Relaxed structures from a DFT study of Si substituting for Al at the coincidence interface of NiAl(110) with two sheets of graphene

They can include metastable forms and reference structures, such as a clean host or a free molecule. Learned potentials proposed many of the starting structures, and made any amorphous part.

A periodic cell (Al53C80Ni54Si), relaxed in r2SCAN+rVV10 with the first 58 atoms held:
188
Lattice="8.5725 0 0 0 12.1234 0 -4.1205 0 20.717" pbc="T T T"
C -2.242 1.199 15.523
C -0.816 1.199 15.523
C 2.044 1.199 15.521
C 3.47 1.199 15.521
C -2.959 2.412 15.52
C -0.099 2.412 15.523
C 1.327 2.412 15.523
C 4.187 2.412 15.52
C -2.242 3.624 15.518
C -0.817 3.624 15.521
C 2.045 3.624 15.52
C 3.47 3.624 15.517
C -2.959 4.836 15.518
C -0.098 4.836 15.52
C 1.327 4.836 15.518
C 4.188 4.836 15.517
C -2.242 6.049 15.521
C -0.816 6.049 15.519
C 2.044 6.049 15.517
C 3.47 6.049 15.518
C -2.959 7.262 15.518
C -0.098 7.261 15.52
C 1.327 7.261 15.518
C 4.188 7.262 15.517
C -2.242 8.473 15.518
C -0.817 8.473 15.521
C 2.045 8.473 15.52
C 3.47 8.473 15.517
C -2.959 9.685 15.52
C -0.099 9.686 15.523
C 1.327 9.686 15.523
C 4.187 9.686 15.52
C -2.242 10.898 15.523
C -0.816 10.898 15.523
C 2.044 10.899 15.521
C 3.47 10.899 15.521
C -2.96 12.11 15.522
C -0.098 12.11 15.523
C 1.327 12.11 15.521
C 4.188 12.11 15.52
Al -2.02 2.006 19.077
Al 0.838 2.009 19.075
Al 3.696 2.007 19.075
Al -2.019 6.049 19.073
Al 0.839 6.049 19.079
Al 3.695 6.049 19.073
Al -2.02 10.091 19.077
Al 0.838 10.088 19.075
Al 3.696 10.09 19.075
Ni -3.449 4.03 19.255
Ni -0.593 4.028 19.253
Ni 2.267 4.027 19.254
Ni -3.449 8.068 19.255
Ni -0.593 8.07 19.253
Ni 2.267 8.07 19.254
Ni -3.45 12.11 19.255
Ni -0.588 12.11 19.254
Ni 2.263 12.11 19.255
Al 2.101 4.028 0.45
Al 4.957 4.028 0.449
Ni 0.672 2.007 0.474
Ni 3.53 2.007 0.476
Ni 6.386 2.007 0.474
Al 7.816 4.028 0.451
Ni 0.673 6.049 0.474
Ni 3.529 6.049 0.475
Ni 6.387 6.049 0.474
Al 2.101 8.07 0.452
Al 4.957 8.069 0.451
Al 7.816 8.069 0.452
Ni 0.672 10.09 0.477
Ni 3.53 10.09 0.474
Ni 6.386 10.089 0.477
Al 2.101 12.11 0.451
Al 4.958 12.11 0.453
Al 7.815 12.111 0.452
Al 2.103 2.007 2.485
Al 4.956 2.007 2.486
Al 7.816 2.008 2.484
Ni 0.676 4.028 2.464
Ni 3.529 4.028 2.467
Ni 6.383 4.028 2.464
Al 2.103 6.049 2.485
Al 4.956 6.049 2.485
Al 7.816 6.048 2.484
Ni 0.674 8.069 2.469
Ni 3.529 8.07 2.469
Ni 6.385 8.069 2.468
Al 2.102 10.09 2.487
Al 4.957 10.09 2.487
Al 7.815 10.09 2.485
Ni 0.674 12.11 2.468
Ni 3.529 12.11 2.47
Ni 6.385 12.11 2.469
Ni 0.679 2.006 4.509
Ni 3.529 2.01 4.521
Ni 6.38 2.006 4.509
Al -0.757 4.028 4.486
Al 2.098 4.028 4.5
Al 4.961 4.028 4.5
Ni 3.529 6.046 4.521
Ni 0.679 6.05 4.509
Ni 6.38 6.051 4.509
Al -0.757 8.071 4.495
Al 2.102 8.069 4.503
Al 4.957 8.069 4.503
Ni 0.671 10.09 4.512
Ni 3.529 10.09 4.519
Ni 6.388 10.09 4.513
Al -0.757 12.108 4.496
Al 2.102 12.111 4.503
Al 4.956 12.111 4.504
Al -0.756 1.997 6.496
Al 2.094 2.011 6.544
Al 4.965 2.01 6.545
Ni 0.649 4.028 6.521
Ni 3.53 4.028 6.501
Ni 6.409 4.028 6.521
Al 2.094 6.046 6.545
Al 4.965 6.046 6.544
Al -0.757 6.059 6.495
Ni 0.669 8.066 6.514
Ni 3.53 8.063 6.517
Ni 6.39 8.067 6.514
Al -0.756 10.09 6.535
Al 2.102 10.09 6.535
Al 4.956 10.09 6.536
Ni 0.67 12.113 6.514
Ni 3.529 12.116 6.518
Ni 6.389 12.113 6.514
Ni 3.528 2.013 8.449
Ni 3.533 6.042 8.449
Ni 6.455 5.984 8.448
Ni 0.681 10.09 8.449
Ni 6.379 10.088 8.448
Ni 0.606 2.071 8.451
Ni 6.456 2.073 8.451
Si -0.757 4.027 8.505
Ni 0.601 5.984 8.452
Ni 3.527 10.091 8.454
Al 2.091 0.007 8.625
Al 4.969 0.007 8.622
Al 2.109 4.03 8.611
Al 4.949 4.027 8.615
Al 2.091 8.047 8.62
Al 4.968 8.05 8.624
Al -0.757 8.073 8.625
Al -0.758 12.107 8.623
C -1.53 0.026 12.179
C 1.332 0.026 12.176
C 2.757 0.026 12.176
C 5.618 0.026 12.179
C -0.811 1.239 12.176
C 0.613 1.239 12.173
C 3.475 1.239 12.175
C 4.899 1.239 12.177
C -1.53 2.451 12.172
C 1.332 2.451 12.171
C 2.756 2.451 12.173
C 5.619 2.451 12.173
C -0.811 3.663 12.168
C 0.613 3.663 12.168
C 3.475 3.663 12.171
C 4.9 3.663 12.169
C -1.53 4.876 12.169
C 1.332 4.875 12.165
C 2.756 4.876 12.168
C 5.618 4.876 12.17
C -0.811 6.088 12.171
C 0.613 6.088 12.166
C 3.476 6.088 12.17
C 4.899 6.088 12.174
C -1.53 7.3 12.174
C 1.332 7.3 12.171
C 2.757 7.3 12.172
C 5.618 7.3 12.176
C -0.811 8.513 12.175
C 0.613 8.513 12.176
C 3.475 8.513 12.178
C 4.899 8.513 12.177
C -1.53 9.725 12.18
C 1.332 9.725 12.179
C 2.756 9.725 12.179
C 5.619 9.725 12.181
C -0.811 10.937 12.181
C 0.613 10.937 12.178
C 3.475 10.937 12.179
C 4.899 10.937 12.181

A periodic cell (Al53C80Ni54Si), relaxed in r2SCAN+rVV10 with the first 58 atoms held:
188
Lattice="8.5725 0 0 0 12.1234 0 -4.1205 0 20.717" pbc="T T T"
C -2.242 1.199 15.523
C -0.816 1.199 15.523
C 2.044 1.199 15.521
C 3.47 1.199 15.521
C -2.959 2.412 15.52
C -0.099 2.412 15.523
C 1.327 2.412 15.523
C 4.187 2.412 15.52
C -2.242 3.624 15.518
C -0.817 3.624 15.521
C 2.045 3.624 15.52
C 3.47 3.624 15.517
C -2.959 4.836 15.518
C -0.098 4.836 15.52
C 1.327 4.836 15.518
C 4.188 4.836 15.517
C -2.242 6.049 15.521
C -0.816 6.049 15.519
C 2.044 6.049 15.517
C 3.47 6.049 15.518
C -2.959 7.262 15.518
C -0.098 7.261 15.52
C 1.327 7.261 15.518
C 4.188 7.262 15.517
C -2.242 8.473 15.518
C -0.817 8.473 15.521
C 2.045 8.473 15.52
C 3.47 8.473 15.517
C -2.959 9.685 15.52
C -0.099 9.686 15.523
C 1.327 9.686 15.523
C 4.187 9.686 15.52
C -2.242 10.898 15.523
C -0.816 10.898 15.523
C 2.044 10.899 15.521
C 3.47 10.899 15.521
C -2.96 12.11 15.522
C -0.098 12.11 15.523
C 1.327 12.11 15.521
C 4.188 12.11 15.52
Al -2.02 2.006 19.077
Al 0.838 2.009 19.075
Al 3.696 2.007 19.075
Al -2.019 6.049 19.073
Al 0.839 6.049 19.079
Al 3.695 6.049 19.073
Al -2.02 10.091 19.077
Al 0.838 10.088 19.075
Al 3.696 10.09 19.075
Ni -3.449 4.03 19.255
Ni -0.593 4.028 19.253
Ni 2.267 4.027 19.254
Ni -3.449 8.068 19.255
Ni -0.593 8.07 19.253
Ni 2.267 8.07 19.254
Ni -3.45 12.11 19.255
Ni -0.588 12.11 19.254
Ni 2.263 12.11 19.255
Al 2.1 12.111 0.45
Al 7.816 12.111 0.45
Ni 0.672 2.008 0.475
Ni 3.529 2.008 0.474
Ni 6.387 2.008 0.474
Al 2.1 4.029 0.451
Al 4.958 4.029 0.451
Al 7.816 4.029 0.452
Ni 0.672 6.049 0.473
Ni 3.528 6.049 0.477
Ni 6.388 6.049 0.477
Al 2.1 8.069 0.452
Al 4.958 8.069 0.451
Al 7.816 8.069 0.452
Ni 0.672 10.089 0.475
Ni 3.529 10.09 0.474
Ni 6.387 10.089 0.474
Al 4.958 12.111 0.453
Al 2.098 2.009 2.485
Al 4.958 2.008 2.484
Al 7.818 2.009 2.485
Ni 0.672 4.029 2.469
Ni 3.527 4.029 2.468
Ni 6.389 4.029 2.468
Al 2.099 6.05 2.487
Al 4.958 6.05 2.485
Al 7.817 6.05 2.487
Ni 0.672 8.069 2.469
Ni 3.527 8.07 2.469
Ni 6.389 8.07 2.468
Al 2.098 10.09 2.485
Al 4.958 10.091 2.484
Al 7.818 10.09 2.485
Ni 0.672 12.111 2.467
Ni 3.525 12.111 2.465
Ni 6.391 12.111 2.465
Ni 0.672 2.006 4.521
Ni 3.522 2.011 4.509
Ni 6.394 2.01 4.509
Al -0.755 4.029 4.503
Al 2.099 4.029 4.503
Al 4.958 4.031 4.495
Ni 0.672 6.05 4.519
Ni 3.53 6.05 4.512
Ni 6.386 6.05 4.512
Al -0.755 8.071 4.503
Al 2.099 8.07 4.503
Al 4.958 8.069 4.495
Ni 0.672 10.094 4.521
Ni 3.522 10.089 4.509
Ni 6.394 10.09 4.509
Al -0.759 12.112 4.5
Al 2.103 12.112 4.5
Al 4.958 12.112 4.486
Al -0.764 2.006 6.544
Al 2.108 2.006 6.544
Al 4.958 2.019 6.496
Ni 0.671 4.024 6.517
Ni 3.533 4.027 6.513
Ni 6.384 4.027 6.514
Al 2.099 6.05 6.537
Al -0.755 6.05 6.535
Al 4.958 6.05 6.534
Ni 0.672 8.077 6.517
Ni 3.532 8.073 6.513
Ni 6.384 8.074 6.514
Al -0.763 10.094 6.545
Al 2.108 10.094 6.544
Al 4.958 10.081 6.496
Ni 0.673 12.112 6.502
Ni 3.551 12.112 6.521
Ni 6.364 12.112 6.52
Ni 6.318 1.947 8.45
Ni 0.673 2.002 8.449
Ni 3.525 6.05 8.448
Ni 6.395 6.05 8.446
Ni 0.674 10.099 8.449
Ni 6.319 10.153 8.449
Ni 3.596 1.944 8.451
Ni 0.668 6.05 8.454
Ni 3.596 10.157 8.451
Si 4.96 12.111 8.502
Al -0.767 4.008 8.624
Al 2.111 4.011 8.619
Al 4.958 4.032 8.626
Al -0.767 8.092 8.623
Al 2.111 8.089 8.619
Al 4.958 8.069 8.626
Al -0.75 12.112 8.612
Al 2.092 12.112 8.617
C -1.53 0.016 12.171
C 1.332 0.016 12.168
C 2.757 0.016 12.164
C 5.618 0.016 12.171
C -0.811 1.228 12.174
C 0.613 1.228 12.171
C 3.476 1.228 12.167
C 4.9 1.228 12.17
C -1.53 2.44 12.175
C 1.333 2.44 12.174
C 2.757 2.44 12.172
C 5.619 2.44 12.174
C -0.811 3.653 12.176
C 0.614 3.653 12.177
C 3.475 3.653 12.176
C 4.9 3.652 12.174
C -1.529 4.866 12.179
C 1.332 4.865 12.177
C 2.757 4.865 12.176
C 5.619 4.866 12.179
C -0.811 6.077 12.181
C 0.613 6.077 12.177
C 3.476 6.077 12.177
C 4.899 6.077 12.181
C -1.529 7.289 12.179
C 1.332 7.29 12.177
C 2.757 7.29 12.176
C 5.618 7.289 12.179
C -0.811 8.502 12.176
C 0.614 8.502 12.176
C 3.475 8.502 12.176
C 4.9 8.502 12.174
C -1.53 9.715 12.174
C 1.333 9.715 12.174
C 2.757 9.715 12.172
C 5.619 9.715 12.174
C -0.811 10.927 12.173
C 0.613 10.926 12.171
C 3.476 10.926 12.167
C 4.9 10.927 12.17

A periodic cell (Al53C80Ni54Si), relaxed in r2SCAN+rVV10 with the first 58 atoms held:
188
Lattice="8.5725 0 0 0 12.1234 0 -4.1205 0 20.717" pbc="T T T"
C -2.242 1.199 15.523
C -0.816 1.199 15.523
C 2.044 1.199 15.521
C 3.47 1.199 15.521
C -2.959 2.412 15.52
C -0.099 2.412 15.523
C 1.327 2.412 15.523
C 4.187 2.412 15.52
C -2.242 3.624 15.518
C -0.817 3.624 15.521
C 2.045 3.624 15.52
C 3.47 3.624 15.517
C -2.959 4.836 15.518
C -0.098 4.836 15.52
C 1.327 4.836 15.518
C 4.188 4.836 15.517
C -2.242 6.049 15.521
C -0.816 6.049 15.519
C 2.044 6.049 15.517
C 3.47 6.049 15.518
C -2.959 7.262 15.518
C -0.098 7.261 15.52
C 1.327 7.261 15.518
C 4.188 7.262 15.517
C -2.242 8.473 15.518
C -0.817 8.473 15.521
C 2.045 8.473 15.52
C 3.47 8.473 15.517
C -2.959 9.685 15.52
C -0.099 9.686 15.523
C 1.327 9.686 15.523
C 4.187 9.686 15.52
C -2.242 10.898 15.523
C -0.816 10.898 15.523
C 2.044 10.899 15.521
C 3.47 10.899 15.521
C -2.96 12.11 15.522
C -0.098 12.11 15.523
C 1.327 12.11 15.521
C 4.188 12.11 15.52
Al -2.02 2.006 19.077
Al 0.838 2.009 19.075
Al 3.696 2.007 19.075
Al -2.019 6.049 19.073
Al 0.839 6.049 19.079
Al 3.695 6.049 19.073
Al -2.02 10.091 19.077
Al 0.838 10.088 19.075
Al 3.696 10.09 19.075
Ni -3.449 4.03 19.255
Ni -0.593 4.028 19.253
Ni 2.267 4.027 19.254
Ni -3.449 8.068 19.255
Ni -0.593 8.07 19.253
Ni 2.267 8.07 19.254
Ni -3.45 12.11 19.255
Ni -0.588 12.11 19.254
Ni 2.263 12.11 19.255
Al 2.102 4.028 0.45
Al 4.956 4.029 0.449
Al 7.815 4.028 0.449
Al 7.815 8.069 0.449
Al 7.815 12.111 0.449
Ni 0.673 2.009 0.471
Ni 3.529 2.007 0.474
Ni 6.385 2.009 0.472
Ni 0.674 6.048 0.471
Ni 3.529 6.05 0.474
Ni 6.385 6.048 0.471
Al 2.102 8.07 0.452
Al 4.956 8.07 0.451
Ni 0.672 10.09 0.479
Ni 3.53 10.09 0.481
Ni 6.386 10.09 0.479
Al 2.102 12.11 0.451
Al 4.956 12.11 0.453
Al 2.102 2.006 2.485
Al 4.956 2.006 2.485
Al 7.815 2.013 2.479
Ni 0.675 4.029 2.462
Ni 3.529 4.029 2.465
Ni 6.383 4.029 2.461
Al 7.815 6.044 2.479
Al 2.102 6.051 2.485
Al 4.956 6.051 2.485
Ni 0.672 8.067 2.459
Ni 3.529 8.078 2.473
Ni 6.386 8.066 2.459
Al 2.09 10.09 2.498
Al 4.968 10.09 2.498
Al 7.815 10.09 2.49
Ni 0.672 12.114 2.459
Ni 3.529 12.103 2.474
Ni 6.386 12.114 2.46
Al -0.757 0.008 4.472
Ni 0.672 2.011 4.513
Ni 3.529 2.001 4.517
Ni 6.386 2.011 4.513
Al -0.757 4.029 4.494
Al 2.103 4.029 4.496
Al 4.955 4.029 4.495
Ni 0.673 6.047 4.513
Ni 6.385 6.047 4.512
Ni 3.529 6.057 4.517
Al -0.758 8.05 4.472
Al 2.092 8.075 4.499
Al 4.966 8.075 4.499
Ni 3.529 10.091 4.51
Al 2.092 12.106 4.499
Al 4.965 12.106 4.499
Ni 0.62 10.09 4.57
Ni 6.438 10.091 4.57
Al -0.757 2.007 6.528
Al 2.092 1.996 6.526
Al 4.965 1.995 6.527
Ni 0.675 4.03 6.506
Ni 3.529 4.029 6.505
Ni 6.381 4.029 6.506
Al -0.757 6.051 6.527
Al 2.092 6.063 6.528
Al 4.965 6.063 6.526
Ni 0.62 8.12 6.504
Ni 3.529 8.071 6.503
Ni 6.437 8.12 6.504
Si -0.757 10.091 6.515
Al 2.116 10.091 6.523
Al 4.941 10.091 6.524
Ni 0.621 12.062 6.504
Ni 3.528 12.111 6.503
Ni 6.437 12.062 6.504
Ni 0.673 2.008 8.441
Ni 3.528 1.999 8.435
Ni 6.385 2.01 8.44
Ni 0.669 6.051 8.442
Ni 3.532 6.059 8.435
Ni 6.386 6.05 8.439
Ni 0.609 10.092 8.368
Ni 3.526 10.092 8.437
Ni 6.451 10.09 8.368
Al -0.758 4.029 8.617
Al 2.104 4.031 8.613
Al 4.954 4.029 8.618
Al 2.09 8.079 8.605
Al 4.968 8.082 8.608
Al 2.09 12.102 8.61
Al 4.968 12.101 8.607
Al -0.759 0.009 8.663
Al -0.758 8.051 8.665
C -1.524 0.049 12.18
C 1.337 0.049 12.177
C 2.762 0.049 12.175
C 5.623 0.049 12.179
C -0.806 1.261 12.181
C 0.618 1.261 12.178
C 3.481 1.262 12.177
C 4.904 1.261 12.179
C -1.525 2.473 12.18
C 1.337 2.473 12.178
C 2.761 2.473 12.177
C 5.624 2.473 12.179
C -0.806 3.686 12.177
C 0.619 3.686 12.178
C 3.48 3.686 12.177
C 4.905 3.686 12.176
C -1.525 4.899 12.179
C 1.337 4.898 12.176
C 2.762 4.898 12.175
C 5.623 4.899 12.178
C -0.806 6.11 12.181
C 0.618 6.11 12.176
C 3.481 6.11 12.175
C 4.904 6.11 12.179
C -1.525 7.322 12.179
C 1.337 7.322 12.176
C 2.762 7.322 12.175
C 5.623 7.322 12.178
C -0.806 8.535 12.177
C 0.619 8.535 12.178
C 3.48 8.535 12.177
C 4.905 8.535 12.175
C -1.525 9.748 12.179
C 1.337 9.748 12.179
C 2.761 9.747 12.177
C 5.624 9.748 12.179
C -0.806 10.959 12.181
C 0.618 10.959 12.179
C 3.48 10.959 12.177
C 4.905 10.959 12.178

A periodic cell (Al53C80Ni54Si), relaxed in r2SCAN+rVV10 with the first 58 atoms held:
188
Lattice="8.5725 0 0 0 12.1234 0 -4.1205 0 20.717" pbc="T T T"
C -2.242 1.199 15.523
C -0.816 1.199 15.523
C 2.044 1.199 15.521
C 3.47 1.199 15.521
C -2.959 2.412 15.52
C -0.099 2.412 15.523
C 1.327 2.412 15.523
C 4.187 2.412 15.52
C -2.242 3.624 15.518
C -0.817 3.624 15.521
C 2.045 3.624 15.52
C 3.47 3.624 15.517
C -2.959 4.836 15.518
C -0.098 4.836 15.52
C 1.327 4.836 15.518
C 4.188 4.836 15.517
C -2.242 6.049 15.521
C -0.816 6.049 15.519
C 2.044 6.049 15.517
C 3.47 6.049 15.518
C -2.959 7.262 15.518
C -0.098 7.261 15.52
C 1.327 7.261 15.518
C 4.188 7.262 15.517
C -2.242 8.473 15.518
C -0.817 8.473 15.521
C 2.045 8.473 15.52
C 3.47 8.473 15.517
C -2.959 9.685 15.52
C -0.099 9.686 15.523
C 1.327 9.686 15.523
C 4.187 9.686 15.52
C -2.242 10.898 15.523
C -0.816 10.898 15.523
C 2.044 10.899 15.521
C 3.47 10.899 15.521
C -2.96 12.11 15.522
C -0.098 12.11 15.523
C 1.327 12.11 15.521
C 4.188 12.11 15.52
Al -2.02 2.006 19.077
Al 0.838 2.009 19.075
Al 3.696 2.007 19.075
Al -2.019 6.049 19.073
Al 0.839 6.049 19.079
Al 3.695 6.049 19.073
Al -2.02 10.091 19.077
Al 0.838 10.088 19.075
Al 3.696 10.09 19.075
Ni -3.449 4.03 19.255
Ni -0.593 4.028 19.253
Ni 2.267 4.027 19.254
Ni -3.449 8.068 19.255
Ni -0.593 8.07 19.253
Ni 2.267 8.07 19.254
Ni -3.45 12.11 19.255
Ni -0.588 12.11 19.254
Ni 2.263 12.11 19.255
Al 7.814 12.11 0.45
Ni 0.671 2.008 0.474
Ni 3.53 2.008 0.474
Ni 6.387 2.008 0.475
Al 2.101 4.028 0.452
Al 4.958 4.029 0.451
Al 7.815 4.029 0.452
Ni 0.672 6.049 0.476
Ni 3.529 6.049 0.476
Ni 6.388 6.049 0.474
Al 2.101 8.069 0.452
Al 4.958 8.068 0.451
Al 7.815 8.069 0.452
Ni 0.671 10.089 0.474
Ni 3.531 10.089 0.474
Ni 6.387 10.089 0.475
Al 2.101 12.11 0.451
Al 4.959 12.11 0.451
Al 2.101 2.007 2.484
Al 4.96 2.008 2.486
Al 7.813 2.008 2.485
Ni 0.67 4.028 2.468
Ni 3.531 4.028 2.468
Ni 6.387 4.029 2.469
Al 2.1 6.048 2.485
Al 4.959 6.048 2.486
Al 7.815 6.048 2.487
Ni 0.67 8.069 2.469
Ni 3.531 8.069 2.468
Ni 6.387 8.068 2.469
Al 2.101 10.09 2.484
Al 4.96 10.089 2.486
Al 7.813 10.089 2.485
Ni 0.668 12.11 2.464
Ni 3.533 12.11 2.465
Ni 6.387 12.11 2.468
Ni 0.665 2.009 4.509
Ni 3.536 2.009 4.509
Ni 6.387 2.005 4.52
Al -0.758 4.028 4.503
Al 2.101 4.03 4.495
Al 4.96 4.028 4.503
Ni 0.672 6.048 4.512
Ni 3.529 6.048 4.512
Ni 6.387 6.048 4.519
Al -0.758 8.069 4.503
Al 2.101 8.067 4.495
Al 4.96 8.069 4.503
Ni 0.665 10.088 4.509
Ni 3.536 10.088 4.509
Ni 6.387 10.092 4.52
Al -0.754 12.11 4.5
Al 2.1 12.11 4.486
Al 4.956 12.11 4.5
Al -0.75 2.004 6.544
Al 2.1 2.017 6.496
Al 4.952 2.004 6.544
Ni 0.675 4.025 6.513
Ni 3.527 4.025 6.514
Ni 6.386 4.022 6.517
Al -0.759 6.048 6.537
Al 2.101 6.048 6.533
Al 4.96 6.048 6.535
Ni 0.675 8.071 6.513
Ni 3.527 8.072 6.514
Ni 6.386 8.075 6.517
Al -0.75 10.092 6.544
Al 2.1 10.079 6.496
Al 4.952 10.092 6.544
Ni 0.693 12.11 6.521
Ni 3.507 12.11 6.52
Ni 6.388 12.11 6.501
Ni 3.461 1.945 8.45
Ni 6.389 2 8.449
Ni 0.668 6.048 8.448
Ni 3.537 6.048 8.446
Ni 6.389 10.097 8.449
Ni 3.462 10.151 8.45
Ni 0.738 1.942 8.451
Ni 6.383 6.048 8.454
Ni 0.738 10.155 8.451
Si 2.102 12.11 8.502
Al -0.747 4.009 8.62
Al 2.1 4.03 8.626
Al 4.948 4.006 8.624
Al -0.747 8.087 8.619
Al 2.1 8.067 8.626
Al 4.948 8.09 8.624
Al -0.766 12.11 8.617
Al 4.965 12.11 8.612
C -2.229 1.191 12.172
C 0.634 1.191 12.168
C 2.058 1.19 12.172
C 4.92 1.191 12.174
C -1.51 2.403 12.175
C -0.086 2.403 12.174
C 2.777 2.402 12.174
C 4.2 2.402 12.176
C -2.228 3.615 12.178
C 0.633 3.615 12.177
C 2.058 3.615 12.176
C 4.919 3.615 12.176
C -1.51 4.828 12.178
C -0.085 4.828 12.179
C 2.776 4.828 12.18
C 4.201 4.828 12.181
C -2.229 6.04 12.179
C 0.634 6.04 12.179
C 2.057 6.04 12.183
C 4.92 6.04 12.182
C -1.51 7.252 12.178
C -0.085 7.252 12.179
C 2.776 7.252 12.18
C 4.201 7.252 12.181
C -2.228 8.465 12.178
C 0.633 8.465 12.177
C 2.058 8.465 12.176
C 4.919 8.465 12.176
C -1.51 9.677 12.175
C -0.086 9.677 12.174
C 2.777 9.678 12.174
C 4.2 9.678 12.176
C -2.229 10.889 12.172
C 0.634 10.889 12.168
C 2.058 10.889 12.172
C 4.919 10.889 12.174
C -1.51 12.102 12.169
C -0.085 12.102 12.165
C 2.776 12.102 12.171
C 4.2 12.102 12.172

A periodic cell (Al54C80Ni54), relaxed in r2SCAN+rVV10 with the first 58 atoms held:
188
Lattice="8.5725 0 0 0 12.1234 0 -4.1205 0 20.717" pbc="T T T"
C -2.242 1.199 15.523
C -0.816 1.199 15.523
C 2.044 1.199 15.521
C 3.47 1.199 15.521
C -2.959 2.412 15.52
C -0.099 2.412 15.523
C 1.327 2.412 15.523
C 4.187 2.412 15.52
C -2.242 3.624 15.518
C -0.817 3.624 15.521
C 2.045 3.624 15.52
C 3.47 3.624 15.517
C -2.959 4.836 15.518
C -0.098 4.836 15.52
C 1.327 4.836 15.518
C 4.188 4.836 15.517
C -2.242 6.049 15.521
C -0.816 6.049 15.519
C 2.044 6.049 15.517
C 3.47 6.049 15.518
C -2.959 7.262 15.518
C -0.098 7.261 15.52
C 1.327 7.261 15.518
C 4.188 7.262 15.517
C -2.242 8.473 15.518
C -0.817 8.473 15.521
C 2.045 8.473 15.52
C 3.47 8.473 15.517
C -2.959 9.685 15.52
C -0.099 9.686 15.523
C 1.327 9.686 15.523
C 4.187 9.686 15.52
C -2.242 10.898 15.523
C -0.816 10.898 15.523
C 2.044 10.899 15.521
C 3.47 10.899 15.521
C -2.96 12.11 15.522
C -0.098 12.11 15.523
C 1.327 12.11 15.521
C 4.188 12.11 15.52
Al -2.02 2.006 19.077
Al 0.838 2.009 19.075
Al 3.696 2.007 19.075
Al -2.019 6.049 19.073
Al 0.839 6.049 19.079
Al 3.695 6.049 19.073
Al -2.02 10.091 19.077
Al 0.838 10.088 19.075
Al 3.696 10.09 19.075
Ni -3.449 4.03 19.255
Ni -0.593 4.028 19.253
Ni 2.267 4.027 19.254
Ni -3.449 8.068 19.255
Ni -0.593 8.07 19.253
Ni 2.267 8.07 19.254
Ni -3.45 12.11 19.255
Ni -0.588 12.11 19.254
Ni 2.263 12.11 19.255
Ni 0.672 2.007 0.474
Ni 3.53 2.008 0.474
Ni 6.387 2.008 0.474
Al 2.101 4.028 0.451
Al 4.958 4.028 0.45
Al 7.816 4.028 0.451
Ni 0.672 6.049 0.474
Ni 3.528 6.049 0.474
Ni 6.388 6.049 0.474
Al 2.101 8.069 0.451
Al 4.958 8.069 0.45
Al 7.816 8.069 0.451
Ni 0.672 10.09 0.474
Ni 3.53 10.089 0.474
Ni 6.387 10.089 0.474
Al 2.101 12.11 0.451
Al 4.958 12.11 0.452
Al 7.815 12.11 0.451
Al 2.101 2.007 2.485
Al 4.958 2.007 2.485
Al 7.816 2.007 2.485
Ni 0.672 4.028 2.467
Ni 3.529 4.028 2.467
Ni 6.387 4.028 2.467
Al 2.1 6.048 2.485
Al 4.958 6.048 2.485
Al 7.816 6.048 2.485
Ni 0.672 8.069 2.467
Ni 3.529 8.069 2.467
Ni 6.387 8.069 2.467
Al 2.101 10.09 2.485
Al 4.958 10.089 2.485
Al 7.815 10.09 2.485
Ni 0.672 12.11 2.467
Ni 3.529 12.11 2.467
Ni 6.387 12.11 2.467
Ni 0.672 2.007 4.515
Ni 3.529 2.007 4.515
Ni 6.387 2.007 4.515
Al -0.757 4.028 4.497
Al 2.101 4.028 4.497
Al 4.958 4.028 4.497
Ni 0.671 6.048 4.515
Ni 3.529 6.048 4.515
Ni 6.387 6.048 4.515
Al -0.757 8.069 4.497
Al 2.101 8.069 4.497
Al 4.958 8.069 4.497
Ni 0.672 10.089 4.515
Ni 3.529 10.09 4.515
Ni 6.387 10.089 4.515
Al -0.757 12.11 4.497
Al 2.1 12.11 4.497
Al 4.958 12.11 4.497
Al -0.757 2.007 6.53
Al 2.1 2.007 6.531
Al 4.958 2.007 6.531
Ni 0.672 4.028 6.508
Ni 3.529 4.027 6.508
Ni 6.386 4.028 6.508
Al -0.757 6.048 6.532
Al 2.1 6.048 6.53
Al 4.958 6.048 6.53
Ni 0.672 8.069 6.508
Ni 3.529 8.069 6.508
Ni 6.386 8.069 6.508
Al -0.757 10.089 6.53
Al 2.1 10.09 6.531
Al 4.958 10.09 6.531
Ni 0.671 12.11 6.508
Ni 3.529 12.11 6.508
Ni 6.387 12.11 6.508
Ni 0.669 2.007 8.444
Ni 3.53 2.009 8.444
Ni 6.389 2.007 8.444
Ni 0.675 6.048 8.445
Ni 3.529 6.049 8.442
Ni 6.383 6.048 8.445
Ni 0.67 10.09 8.444
Ni 3.53 10.088 8.443
Ni 6.388 10.09 8.444
Al -0.757 4.03 8.622
Al 2.101 4.027 8.625
Al 4.958 4.027 8.626
Al -0.757 8.067 8.621
Al 2.1 8.07 8.626
Al 4.958 8.07 8.626
Al -0.757 12.11 8.627
Al 2.102 12.11 8.623
Al 4.957 12.11 8.623
C -2.207 1.136 12.181
C 0.655 1.136 12.181
C 2.079 1.136 12.183
C 4.941 1.136 12.183
C -1.488 2.348 12.181
C -0.064 2.348 12.182
C 2.798 2.348 12.182
C 4.222 2.348 12.182
C -2.207 3.56 12.181
C 0.655 3.56 12.181
C 2.079 3.56 12.18
C 4.941 3.56 12.179
C -1.489 4.773 12.178
C -0.064 4.773 12.179
C 2.798 4.773 12.181
C 4.222 4.773 12.181
C -2.208 5.985 12.178
C 0.655 5.985 12.178
C 2.079 5.985 12.183
C 4.941 5.985 12.182
C -1.488 7.197 12.178
C -0.064 7.197 12.179
C 2.798 7.197 12.181
C 4.222 7.197 12.181
C -2.207 8.41 12.181
C 0.655 8.41 12.181
C 2.079 8.41 12.18
C 4.941 8.41 12.179
C -1.488 9.622 12.181
C -0.064 9.622 12.181
C 2.798 9.623 12.182
C 4.222 9.623 12.182
C -2.207 10.834 12.181
C 0.655 10.834 12.181
C 2.079 10.834 12.184
C 4.941 10.834 12.183
C -1.489 12.047 12.179
C -0.064 12.047 12.18
C 2.798 12.047 12.183
C 4.223 12.047 12.183
